Relaxed structures from a DFT study of Ta on Ti's site at the I2 stacking fault on (0001) in Ti (P63/mmc)

They can include metastable forms and reference structures, such as a clean host or a free molecule. Learned potentials proposed many of the starting structures, and made any amorphous part.

A guest at one site (TaTi119), relaxed in r2SCAN:
120
Lattice="8.8077 -5.0851 0 0 10.1703 0 -1.468 -0.8475 23.2781" pbc="T T T"
Ti 5.874 -3.392 2.279
Ti 1.472 -0.85 2.274
Ti 4.404 -0.845 2.279
Ti 7.337 -0.849 2.279
Ti 0 1.7 2.274
Ti 2.933 1.693 2.279
Ti 5.874 1.693 2.279
Ti 1.47 4.237 2.279
Ti 4.403 4.24 2.279
Ti 7.335 4.235 2.274
Ti 0 6.783 2.279
Ti 2.934 6.779 2.279
Ti 4.403 -2.543 4.591
Ti 7.338 -2.543 4.594
Ti -0.001 0 4.584
Ti 2.936 0 4.594
Ti 5.871 -0.001 4.593
Ti 1.468 2.542 4.594
Ti 4.403 2.542 4.591
Ti 7.339 2.542 4.594
Ti -0.001 5.085 4.591
Ti 2.935 5.085 4.593
Ti 5.871 5.085 4.594
Ti 1.467 7.626 4.594
Ti 5.867 -3.389 6.926
Ti 4.402 -0.853 6.925
Ti 1.459 -0.844 6.918
Ti 7.343 -0.847 6.925
Ti -0.001 1.685 6.918
Ti 2.938 1.696 6.926
Ti 5.867 1.697 6.925
Ti 1.462 4.238 6.925
Ti 4.403 4.232 6.925
Ti 7.347 4.242 6.918
Ti -0.001 6.775 6.926
Ti 2.938 6.782 6.925
Ti 4.405 -2.545 9.267
Ti 7.335 -2.534 9.261
Ta -0.001 -0.001 9.273
Ti 2.944 -0.002 9.261
Ti 5.87 -0.001 9.26
Ti 4.4 2.54 9.266
Ti 7.333 2.534 9.261
Ti 1.471 2.55 9.261
Ti -0.001 5.087 9.267
Ti 2.935 5.084 9.26
Ti 5.861 5.083 9.261
Ti 1.473 7.619 9.261
Ti 7.336 -4.234 11.616
Ti 2.932 -1.691 11.609
Ti 5.873 -1.696 11.613
Ti 4.404 0.849 11.613
Ti 7.342 0.848 11.613
Ti 1.474 0.851 11.617
Ti 0.001 3.385 11.609
Ti 2.937 3.389 11.613
Ti 5.879 3.394 11.609
Ti 1.468 5.934 11.613
Ti 4.406 5.935 11.613
Ti 0.001 8.47 11.616
Ti 5.871 -3.388 13.953
Ti 1.469 -0.847 13.95
Ti 4.404 -0.847 13.951
Ti 7.341 -0.848 13.951
Ti 0.001 1.696 13.95
Ti 2.939 1.697 13.954
Ti 5.874 1.696 13.951
Ti 1.469 4.237 13.951
Ti 4.406 4.238 13.951
Ti 7.341 4.238 13.95
Ti 0.001 6.778 13.953
Ti 2.936 6.782 13.951
Ti 7.34 -4.236 16.284
Ti 2.937 -1.694 16.281
Ti 5.872 -1.694 16.283
Ti 1.468 0.848 16.284
Ti 4.406 0.847 16.282
Ti 7.34 0.848 16.283
Ti 0.001 3.391 16.281
Ti 2.937 3.392 16.282
Ti 5.872 3.39 16.281
Ti 1.469 5.933 16.283
Ti 4.404 5.932 16.283
Ti 0.001 8.475 16.284
Ti 5.872 -3.39 18.596
Ti 1.468 -0.847 18.595
Ti 4.404 -0.847 18.596
Ti 7.34 -0.848 18.595
Ti 0 1.695 18.595
Ti 2.936 1.695 18.595
Ti 5.872 1.695 18.596
Ti 1.468 4.238 18.596
Ti 4.404 4.238 18.596
Ti 7.34 4.238 18.593
Ti 0 6.78 18.596
Ti 2.936 6.78 18.595
Ti 7.34 -4.239 20.918
Ti 2.936 -1.696 20.918
Ti 5.873 -1.694 20.918
Ti 1.469 0.848 20.919
Ti 4.403 0.848 20.918
Ti 7.34 0.846 20.918
Ti -0.001 3.391 20.918
Ti 2.936 3.389 20.918
Ti 5.873 3.391 20.917
Ti 1.469 5.933 20.918
Ti 4.403 5.934 20.918
Ti -0.001 8.476 20.918
Ti 5.871 -3.39 23.234
Ti 1.468 -0.847 23.233
Ti 4.404 -0.847 23.233
Ti 7.34 -0.848 23.236
Ti 0 1.695 23.233
Ti 2.936 1.695 23.237
Ti 5.872 1.695 23.233
Ti 1.468 4.238 23.233
Ti 4.404 4.238 23.233
Ti 7.34 4.238 23.237
Ti 0 6.78 23.234
Ti 2.935 6.78 23.236

A guest at one site (TaTi119), relaxed in r2SCAN:
120
Lattice="8.8077 -5.0851 0 0 10.1703 0 -1.468 -0.8475 23.2781" pbc="T T T"
Ti 5.872 -3.39 2.28
Ti 1.462 -0.85 2.276
Ti 4.409 -0.85 2.276
Ti 7.342 -0.849 2.278
Ti -0.005 1.692 2.276
Ti 2.936 1.695 2.258
Ti 5.876 1.692 2.276
Ti 1.468 4.243 2.276
Ti 4.403 4.243 2.276
Ti 7.338 4.236 2.278
Ti 0 6.78 2.28
Ti 2.936 6.782 2.278
Ti 4.401 -2.545 4.595
Ti 7.339 -2.54 4.595
Ti -0.003 -0.002 4.593
Ti 2.935 0.005 4.57
Ti 5.874 -0.002 4.593
Ti 1.472 2.539 4.57
Ti 4.398 2.539 4.571
Ti 7.339 2.545 4.595
Ti -0.003 5.084 4.595
Ti 2.935 5.088 4.593
Ti 5.873 5.084 4.595
Ti 1.469 7.626 4.595
Ti 5.871 -3.391 6.924
Ti 1.481 -0.848 6.925
Ti 4.388 -0.848 6.925
Ti 7.33 -0.844 6.926
Ti 0.006 1.707 6.925
Ta 2.935 1.694 6.927
Ti 5.863 1.707 6.924
Ti 1.459 4.224 6.925
Ti 4.41 4.224 6.924
Ti 7.346 4.241 6.926
Ti -0.001 6.78 6.924
Ti 2.935 6.77 6.926
Ti 4.4 -2.542 9.263
Ti 7.341 -2.542 9.263
Ti 0.002 0.001 9.263
Ti 2.934 -0.005 9.286
Ti 5.868 0.001 9.263
Ti 1.463 2.544 9.286
Ti 4.406 2.544 9.286
Ti 7.336 2.544 9.263
Ti -0.001 5.082 9.263
Ti 2.935 5.081 9.263
Ti 5.871 5.081 9.263
Ti 1.469 7.628 9.263
Ti 7.344 -4.235 11.611
Ti 2.937 -1.7 11.619
Ti 5.87 -1.693 11.611
Ti 1.467 0.847 11.62
Ti 4.407 0.847 11.62
Ti 7.338 0.85 11.611
Ti -0.003 3.394 11.619
Ti 2.937 3.393 11.62
Ti 5.878 3.393 11.619
Ti 1.469 5.93 11.611
Ti 4.405 5.93 11.611
Ti 0.004 8.478 11.611
Ti 5.873 -3.39 13.949
Ti 0.001 6.781 13.949
Ti 1.469 -0.849 13.954
Ti 4.405 -0.849 13.954
Ti 7.338 -0.845 13.951
Ti -0.001 1.697 13.954
Ti 2.937 1.696 13.957
Ti 5.875 1.697 13.954
Ti 1.468 4.239 13.954
Ti 4.407 4.239 13.954
Ti 7.344 4.24 13.952
Ti 2.937 6.778 13.951
Ti 7.34 -4.237 16.282
Ti 2.937 -1.695 16.283
Ti 5.873 -1.695 16.281
Ti 1.468 0.848 16.282
Ti 4.405 0.848 16.283
Ti 7.342 0.848 16.282
Ti 0.001 3.391 16.283
Ti 2.937 3.391 16.283
Ti 5.873 3.391 16.282
Ti 1.469 5.934 16.281
Ti 4.405 5.934 16.282
Ti 0 8.475 16.282
Ti 5.872 -3.389 18.595
Ti 1.468 -0.847 18.594
Ti 4.405 -0.848 18.595
Ti 7.339 -0.848 18.595
Ti 0.001 1.695 18.594
Ti 2.936 1.695 18.594
Ti 5.873 1.696 18.595
Ti 1.468 4.239 18.595
Ti 4.405 4.238 18.595
Ti 7.339 4.237 18.595
Ti 0.001 6.78 18.595
Ti 2.935 6.779 18.595
Ti 7.339 -4.238 20.916
Ti 2.937 -1.695 20.916
Ti 5.872 -1.695 20.918
Ti 1.468 0.847 20.917
Ti 4.405 0.847 20.916
Ti 7.34 0.848 20.916
Ti 0 3.391 20.916
Ti 2.936 3.391 20.916
Ti 5.871 3.39 20.918
Ti 1.468 5.933 20.918
Ti 4.404 5.933 20.916
Ti 0 8.475 20.916
Ti 5.87 -3.391 23.233
Ti 1.468 -0.853 23.228
Ti 4.403 -0.847 23.233
Ti 7.34 -0.846 23.233
Ti -0.005 1.698 23.228
Ti 2.94 1.698 23.228
Ti 5.873 1.694 23.233
Ti 1.468 4.236 23.233
Ti 4.404 4.239 23.233
Ti 7.341 4.238 23.232
Ti -0.002 6.779 23.233
Ti 2.937 6.779 23.233

A guest at one site (TaTi119), relaxed in r2SCAN:
120
Lattice="8.8077 -5.0851 0 0 10.1703 0 -1.468 -0.8475 23.2781" pbc="T T T"
Ti 5.869 -3.389 2.279
Ti 1.465 -0.847 2.257
Ti 4.405 -0.849 2.28
Ti 7.34 -0.846 2.28
Ti 0 1.692 2.257
Ti 2.938 1.696 2.279
Ti 5.87 1.694 2.28
Ti 1.467 4.239 2.28
Ti 4.402 4.236 2.28
Ti 7.342 4.239 2.257
Ti 0 6.778 2.279
Ti 2.937 6.779 2.28
Ti 4.408 -2.546 4.594
Ti 7.347 -2.541 4.594
Ta -0.001 0 4.59
Ti 2.933 -0.008 4.594
Ti 5.871 0 4.595
Ti 1.459 2.544 4.594
Ti 4.398 2.539 4.594
Ti 7.333 2.548 4.595
Ti -0.001 5.09 4.594
Ti 2.935 5.085 4.595
Ti 5.873 5.077 4.595
Ti 1.473 7.633 4.594
Ti 5.868 -3.389 6.926
Ti 1.46 -0.845 6.943
Ti 4.402 -0.85 6.926
Ti 7.34 -0.848 6.926
Ti -0.001 1.687 6.943
Ti 2.937 1.696 6.926
Ti 5.869 1.696 6.926
Ti 1.465 4.237 6.926
Ti 4.403 4.235 6.926
Ti 7.345 4.24 6.943
Ti -0.001 6.776 6.926
Ti 2.936 6.781 6.926
Ti 4.4 -2.542 9.264
Ti 7.336 -2.543 9.267
Ti -0.001 -0.001 9.283
Ti 2.936 0.001 9.267
Ti 5.871 -0.001 9.264
Ti 1.469 2.542 9.267
Ti 4.405 2.543 9.264
Ti 7.339 2.54 9.267
Ti -0.001 5.082 9.264
Ti 2.935 5.085 9.264
Ti 5.869 5.086 9.267
Ti 1.466 7.625 9.267
Ti 7.338 -4.235 11.62
Ti 2.936 -1.693 11.613
Ti 5.872 -1.693 11.613
Ti 4.406 0.849 11.613
Ti 7.341 0.847 11.613
Ti 1.472 0.85 11.62
Ti 0.001 3.389 11.613
Ti 2.938 3.392 11.613
Ti 5.874 3.391 11.613
Ti 1.47 5.932 11.613
Ti 4.404 5.934 11.613
Ti 0.001 8.473 11.62
Ti 4.404 -0.846 13.95
Ti 7.341 -0.848 13.95
Ti 5.874 1.696 13.95
Ti 1.469 4.237 13.95
Ti 4.406 4.239 13.95
Ti 2.936 6.781 13.95
Ti 5.871 -3.388 13.952
Ti 1.47 -0.847 13.953
Ti 0.001 1.696 13.953
Ti 2.939 1.697 13.951
Ti 7.341 4.238 13.952
Ti 0.001 6.779 13.952
Ti 7.34 -4.237 16.281
Ti 2.937 -1.695 16.281
Ti 5.873 -1.694 16.281
Ti 1.469 0.848 16.282
Ti 4.405 0.848 16.281
Ti 7.341 0.847 16.281
Ti 0 3.391 16.281
Ti 2.937 3.39 16.281
Ti 5.872 3.39 16.28
Ti 1.47 5.933 16.281
Ti 4.404 5.933 16.281
Ti 0.001 8.476 16.281
Ti 5.871 -3.389 18.593
Ti 1.469 -0.847 18.593
Ti 4.404 -0.847 18.593
Ti 7.34 -0.848 18.594
Ti 0.001 1.696 18.593
Ti 2.937 1.696 18.595
Ti 5.872 1.695 18.593
Ti 1.468 4.238 18.593
Ti 4.404 4.238 18.593
Ti 7.34 4.238 18.594
Ti 0 6.779 18.593
Ti 2.936 6.781 18.594
Ti 7.34 -4.233 20.911
Ti 2.937 -1.695 20.916
Ti 5.871 -1.694 20.916
Ti 1.468 0.847 20.916
Ti 4.404 0.846 20.916
Ti 7.34 0.848 20.916
Ti 0.001 3.391 20.916
Ti 2.935 3.39 20.916
Ti 5.868 3.388 20.91
Ti 1.468 5.932 20.916
Ti 4.404 5.933 20.916
Ti 0.004 8.473 20.911
Ti 5.867 -3.388 23.231
Ti 1.472 -0.845 23.231
Ti 4.404 -0.847 23.234
Ti 7.34 -0.85 23.234
Ti 0.005 1.697 23.231
Ti 2.938 1.696 23.234
Ti 5.872 1.69 23.231
Ti 1.468 4.237 23.234
Ti 4.399 4.24 23.231
Ti 7.34 4.238 23.216
Ti 0 6.775 23.231
Ti 2.934 6.781 23.234

A guest at one site (TaTi119), relaxed in r2SCAN:
120
Lattice="8.8077 -5.0851 0 0 10.1703 0 -1.468 -0.8475 23.2781" pbc="T T T"
Ti 5.871 -3.39 2.28
Ti 1.475 -0.85 2.28
Ti 4.396 -0.851 2.28
Ti 7.336 -0.846 2.28
Ti 0.001 1.702 2.28
Ta 2.936 1.695 2.277
Ti 5.87 1.702 2.28
Ti 1.462 4.233 2.28
Ti 4.41 4.233 2.28
Ti 7.343 4.239 2.28
Ti 0 6.78 2.28
Ti 2.936 6.776 2.28
Ti 4.402 -2.544 4.595
Ti 7.338 -2.542 4.595
Ti -0.003 -0.002 4.595
Ti 2.935 0.002 4.613
Ti 5.873 -0.002 4.595
Ti 1.469 2.541 4.613
Ti 4.401 2.541 4.613
Ti 7.34 2.543 4.595
Ti -0.002 5.085 4.595
Ti 2.935 5.087 4.595
Ti 5.873 5.085 4.595
Ti 1.468 7.626 4.595
Ti 5.871 -3.391 6.927
Ti 1.463 -0.85 6.929
Ti 4.406 -0.85 6.929
Ti 7.34 -0.849 6.926
Ti -0.004 1.692 6.929
Ti 2.935 1.694 6.942
Ti 5.873 1.692 6.929
Ti 1.467 4.241 6.929
Ti 4.402 4.241 6.929
Ti 7.337 4.236 6.926
Ti -0.001 6.779 6.927
Ti 2.935 6.781 6.926
Ti 4.403 -2.544 9.265
Ti 7.338 -2.543 9.265
Ti -0.001 0 9.265
Ti 2.935 -0.003 9.27
Ti 5.87 0 9.265
Ti 1.464 2.543 9.27
Ti 4.405 2.543 9.27
Ti 7.339 2.542 9.265
Ti -0.002 5.085 9.265
Ti 2.935 5.084 9.265
Ti 5.871 5.085 9.265
Ti 1.467 7.627 9.265
Ti 7.341 -4.236 11.612
Ti 2.937 -1.695 11.613
Ti 5.872 -1.694 11.612
Ti 1.469 0.848 11.613
Ti 4.405 0.848 11.614
Ti 7.341 0.849 11.613
Ti 0.001 3.391 11.613
Ti 2.937 3.391 11.614
Ti 5.873 3.391 11.613
Ti 1.469 5.933 11.612
Ti 4.405 5.933 11.613
Ti 0.002 8.476 11.612
Ti 5.873 -3.389 13.949
Ti 1.469 -0.847 13.949
Ti 7.34 -0.847 13.949
Ti 0.001 1.696 13.949
Ti 2.937 1.696 13.949
Ti 7.341 4.238 13.949
Ti 0.001 6.78 13.949
Ti 2.937 6.78 13.949
Ti 4.405 -0.847 13.95
Ti 5.873 1.696 13.95
Ti 1.469 4.239 13.95
Ti 4.406 4.238 13.95
Ti 7.34 -4.237 16.279
Ti 2.937 -1.695 16.279
Ti 5.873 -1.695 16.28
Ti 1.469 0.848 16.279
Ti 4.405 0.848 16.279
Ti 7.341 0.848 16.28
Ti 0.001 3.392 16.279
Ti 2.937 3.391 16.279
Ti 5.872 3.39 16.28
Ti 1.469 5.934 16.28
Ti 4.405 5.933 16.28
Ti 0 8.475 16.279
Ti 5.871 -3.39 18.593
Ti 1.468 -0.851 18.588
Ti 4.404 -0.847 18.593
Ti 7.34 -0.847 18.593
Ti -0.003 1.697 18.588
Ti 2.939 1.697 18.588
Ti 5.873 1.695 18.593
Ti 1.468 4.238 18.593
Ti 4.405 4.239 18.593
Ti 7.34 4.238 18.593
Ti 0 6.78 18.593
Ti 2.937 6.78 18.593
Ti 7.336 -4.24 20.914
Ti 2.94 -1.697 20.914
Ti 5.874 -1.696 20.917
Ti 1.468 0.848 20.899
Ti 4.408 0.845 20.914
Ti 7.34 0.848 20.916
Ti 0.001 3.395 20.914
Ti 2.936 3.394 20.914
Ti 5.87 3.389 20.917
Ti 1.468 5.935 20.917
Ti 4.404 5.933 20.916
Ti -0.004 8.473 20.914
Ti 5.871 -3.389 23.234
Ti 1.468 -0.845 23.216
Ti 4.406 -0.849 23.234
Ti 7.338 -0.847 23.234
Ti 0.002 1.694 23.216
Ti 2.934 1.694 23.216
Ti 5.873 1.696 23.234
Ti 1.468 4.24 23.234
Ti 4.406 4.238 23.234
Ti 7.338 4.236 23.234
Ti 0 6.778 23.234
Ti 2.935 6.779 23.234

A guest at one site (TaTi119), relaxed in r2SCAN:
120
Lattice="8.8077 -5.0851 0 0 10.1703 0 -1.468 -0.8475 23.2781" pbc="T T T"
Ti 5.869 -3.389 2.28
Ti 1.465 -0.846 2.299
Ti 4.405 -0.849 2.28
Ti 7.34 -0.846 2.28
Ti 0 1.692 2.299
Ti 2.938 1.696 2.28
Ti 5.87 1.694 2.28
Ti 1.467 4.239 2.28
Ti 4.402 4.236 2.28
Ti 7.342 4.239 2.299
Ti 0 6.777 2.28
Ti 2.937 6.78 2.28
Ti 4.401 -2.542 4.595
Ti 7.335 -2.541 4.598
Ti -0.001 -0.001 4.613
Ti 2.939 0.002 4.598
Ti 5.871 -0.001 4.595
Ti 1.471 2.544 4.598
Ti 4.405 2.543 4.595
Ti 7.339 2.537 4.598
Ti -0.001 5.083 4.595
Ti 2.935 5.085 4.595
Ti 5.867 5.087 4.598
Ti 1.467 7.622 4.598
Ti 5.871 -3.391 6.927
Ti 1.47 -0.851 6.932
Ti 4.403 -0.848 6.927
Ti 7.338 -0.848 6.927
Ti -0.001 1.699 6.932
Ti 2.934 1.694 6.927
Ti 5.871 1.693 6.927
Ti 1.468 4.237 6.927
Ti 4.402 4.237 6.927
Ti 7.335 4.235 6.932
Ti -0.001 6.78 6.927
Ti 2.935 6.778 6.927
Ti 4.402 -2.543 9.263
Ti 7.338 -2.543 9.265
Ti -0.001 -0.001 9.264
Ti 2.935 -0.001 9.265
Ti 5.871 -0.001 9.265
Ti 1.467 2.542 9.265
Ti 4.403 2.542 9.263
Ti 7.339 2.542 9.265
Ti -0.001 5.084 9.263
Ti 2.935 5.084 9.265
Ti 5.871 5.084 9.265
Ti 1.467 7.627 9.265
Ti 7.341 -4.237 11.611
Ti 2.937 -1.695 11.612
Ti 5.873 -1.694 11.612
Ti 1.469 0.848 11.612
Ti 4.405 0.849 11.612
Ti 7.341 0.848 11.612
Ti 0.001 3.391 11.612
Ti 2.938 3.391 11.612
Ti 5.873 3.391 11.611
Ti 1.469 5.933 11.612
Ti 4.405 5.934 11.612
Ti 0.001 8.476 11.611
Ti 5.873 -3.389 13.948
Ti 1.47 -0.846 13.948
Ti 4.405 -0.847 13.948
Ti 7.341 -0.847 13.949
Ti 0.002 1.696 13.948
Ti 2.938 1.696 13.949
Ti 5.873 1.695 13.948
Ti 1.469 4.238 13.948
Ti 4.405 4.239 13.948
Ti 7.341 4.238 13.948
Ti 0.001 6.78 13.948
Ti 2.937 6.781 13.949
Ti 7.341 -4.233 16.274
Ti 2.938 -1.694 16.279
Ti 5.872 -1.694 16.279
Ti 1.468 0.848 16.279
Ti 4.405 0.847 16.279
Ti 7.341 0.849 16.279
Ti 0.002 3.391 16.279
Ti 2.936 3.391 16.279
Ti 5.869 3.388 16.274
Ti 1.469 5.932 16.279
Ti 4.405 5.933 16.279
Ti 0.005 8.474 16.274
Ti 5.868 -3.388 18.591
Ti 1.472 -0.845 18.591
Ti 4.404 -0.847 18.594
Ti 7.34 -0.849 18.593
Ti 0.005 1.697 18.591
Ti 2.938 1.696 18.593
Ti 5.873 1.69 18.591
Ti 1.468 4.238 18.594
Ti 4.4 4.241 18.591
Ti 7.34 4.238 18.576
Ti 0 6.775 18.591
Ti 2.934 6.781 18.593
Ti 7.34 -4.241 20.898
Ti 2.937 -1.697 20.918
Ti 5.872 -1.693 20.918
Ti 1.471 0.849 20.917
Ti 4.402 0.847 20.918
Ti 7.34 0.844 20.917
Ti -0.001 3.392 20.918
Ti 2.935 3.389 20.918
Ti 5.875 3.392 20.898
Ti 1.47 5.932 20.918
Ti 4.401 5.934 20.917
Ti -0.003 8.477 20.898
Ti 5.879 -3.388 23.235
Ti 1.466 -0.855 23.235
Ti 4.404 -0.848 23.235
Ti 7.34 -0.843 23.235
Ti -0.007 1.698 23.235
Ti 2.932 1.693 23.235
Ti 5.866 1.7 23.235
Ti 1.468 4.238 23.235
Ti 4.405 4.23 23.235
Ta 7.34 4.238 23.236
Ti 0.006 6.785 23.235
Ti 2.94 6.778 23.235
